Relaxed surfaces of Rh2MgSn (Fm-3m)

Miller indices refer to the conventional cell with roughly a = 6.2 Å. A slab's termination, or an adsorbate's site, needn't be the most stable one. Unless it was free, the lattice is the bulk crystal's, which may come from another functional.

A (110) slab (7 Mg, 14 Rh and 7 Sn atoms), relaxed in r2SCAN:
28
Lattice="4.4433 0 0 0 6.2838 0 0 0 27.67" pbc="T T F"
Mg 0 0 6.988
Sn 0 3.142 7.048
Rh 2.222 1.643 7.34
Rh 2.222 4.641 7.34
Sn 2.222 0 9.377
Rh 0 1.564 9.41
Mg 2.222 3.142 9.433
Rh 0 4.72 9.41
Mg 0 0 11.598
Rh 2.222 1.563 11.635
Sn 0 3.142 11.595
Rh 2.222 4.721 11.635
Sn 2.222 0 13.835
Rh 0 1.57 13.835
Mg 2.222 3.142 13.835
Rh 0 4.714 13.835
Rh 2.222 1.563 16.035
Rh 2.222 4.721 16.035
Mg 0 0 16.072
Sn 0 3.142 16.075
Mg 2.222 3.142 18.237
Sn 2.222 0 18.293
Rh 0 1.564 18.26
Rh 0 4.72 18.26
Rh 2.222 1.643 20.33
Rh 2.222 4.641 20.33
Sn 0 3.142 20.622
Mg 0 0 20.682

A (331) slab (16 Mg, 32 Rh and 16 Sn atoms), relaxed in r2SCAN:
64
Lattice="8.8866 0 0 2.2217 9.684 0 0 0 25.8728" pbc="T T F"
Mg 2.222 9.601 7.268
Sn 2.223 6.53 7.768
Sn 6.663 6.623 7.825
Rh 4.381 8.025 7.783
Rh 8.949 8.023 7.783
Mg 2.205 3.522 8.442
Mg 6.68 3.535 8.436
Rh 4.447 5.15 8.417
Rh 8.882 5.152 8.398
Rh 4.442 2.048 9.142
Rh 8.886 1.979 9.071
Sn 2.264 0.523 9.232
Sn 6.621 0.523 9.228
Rh 2.222 8.666 9.746
Rh 6.665 8.684 9.687
Mg 4.442 7.132 10.128
Mg 8.888 7.127 10.128
Rh 2.219 5.586 10.432
Rh 6.668 5.579 10.43
Sn 4.441 4.074 10.785
Sn 8.889 4.064 10.761
Rh 2.211 2.536 11.141
Rh 6.676 2.544 11.125
Mg 4.441 1.003 11.514
Mg 8.888 1.005 11.501
Rh 8.895 9.188 11.847
Rh 4.434 9.188 11.854
Sn 2.219 7.634 12.228
Sn 6.668 7.65 12.188
Rh 4.445 6.109 12.595
Rh 8.885 6.105 12.599
Mg 2.219 4.585 12.936
Mg 6.667 4.589 12.937
Rh 4.441 3.065 13.278
Rh 8.888 3.07 13.274
Sn 6.668 1.54 13.645
Sn 2.219 1.524 13.685
Rh 6.674 9.67 14.019
Rh 11.1 9.67 14.026
Mg 4.446 8.171 14.359
Mg 8.885 8.169 14.372
Rh 2.211 6.63 14.748
Rh 6.676 6.638 14.732
Sn 4.446 5.1 15.088
Sn 8.884 5.111 15.111
Rh 2.219 3.595 15.443
Rh 6.668 3.588 15.441
Mg 4.444 2.042 15.744
Mg 8.885 2.047 15.745
Rh 6.665 0.508 16.127
Rh 2.222 0.491 16.186
Sn 2.266 8.652 16.645
Sn 6.623 8.652 16.641
Rh 4.444 7.127 16.73
Rh 8.888 7.196 16.802
Mg 2.207 5.64 17.437
Mg 6.682 5.653 17.431
Rh 4.44 4.024 17.456
Rh 8.891 4.022 17.475
Sn 2.224 2.551 18.047
Rh 4.505 1.15 18.09
Rh 8.825 1.152 18.09
Sn 6.663 2.645 18.104
Mg 8.886 9.258 18.604

A (111) slab (8 Mg, 16 Rh and 8 Sn atoms), relaxed in r2SCAN:
32
Lattice="4.4433 0 0 0 7.6961 0 0 0 28.8518" pbc="T T F"
Mg 0 7.682 7.286
Rh 0 2.489 8.327
Rh 2.222 6.459 8.305
Sn 2.222 1.323 8.936
Sn 0 5.073 8.866
Rh 2.222 3.87 9.882
Rh 0 7.683 9.942
Mg 0 2.569 10.845
Mg 2.222 6.411 10.836
Rh 2.222 1.271 11.724
Rh 0 5.143 11.703
Sn 0 -0.001 12.618
Sn 2.222 3.848 12.571
Rh 0 2.57 13.543
Rh 2.222 6.408 13.537
Mg 2.222 1.289 14.434
Mg 0 5.125 14.418
Rh 0 0.005 15.315
Rh 2.222 3.843 15.309
Sn 2.222 6.414 16.234
Sn 0 2.566 16.281
Rh 2.222 1.27 17.149
Rh 0 5.143 17.128
Mg 0 0.002 18.016
Mg 2.222 3.845 18.006
Rh 2.222 6.426 18.91
Rh 0 2.543 18.97
Sn 0 5.091 19.916
Sn 2.222 1.34 19.986
Rh 2.222 3.924 20.525
Rh 0 7.65 20.547
Mg 2.222 6.428 21.566

A (221) slab (10 Mg, 20 Rh and 10 Sn atoms), relaxed in r2SCAN:
40
Lattice="4.4433 0 0 0 13.33 0 0 0 24.813" pbc="T T F"
Rh 2.222 4.271 7.453
Sn 0 2.919 7.641
Mg 2.222 9.65 7.771
Rh 2.222 1.514 8.392
Rh 0 8.115 8.442
Mg 0 13.241 8.524
Sn 2.222 6.617 8.616
Rh 0 5.181 9.271
Rh 2.222 11.844 9.359
Sn 0 10.41 9.709
Mg 2.222 3.691 9.881
Rh 0 2.173 10.339
Rh 2.222 8.89 10.332
Sn 2.222 0.722 10.867
Mg 0 7.386 10.872
Rh 2.222 5.949 11.349
Rh 0 12.585 11.358
Sn 0 4.441 11.85
Mg 2.222 11.107 11.88
Rh 0 9.633 12.361
Rh 2.222 2.956 12.452
Mg 0 1.483 12.933
Sn 2.222 8.149 12.963
Rh 2.222 0.004 13.455
Rh 0 6.64 13.464
Mg 2.222 5.204 13.941
Sn 0 11.867 13.946
Rh 0 3.699 14.481
Rh 2.222 10.417 14.474
Mg 0 8.898 14.932
Sn 2.222 2.179 15.104
Rh 0 0.745 15.454
Rh 2.222 7.409 15.542
Sn 0 5.973 16.197
Mg 2.222 12.678 16.289
Rh 2.222 4.475 16.371
Rh 0 11.075 16.421
Mg 0 2.939 17.042
Sn 2.222 9.671 17.172
Rh 0 8.318 17.36
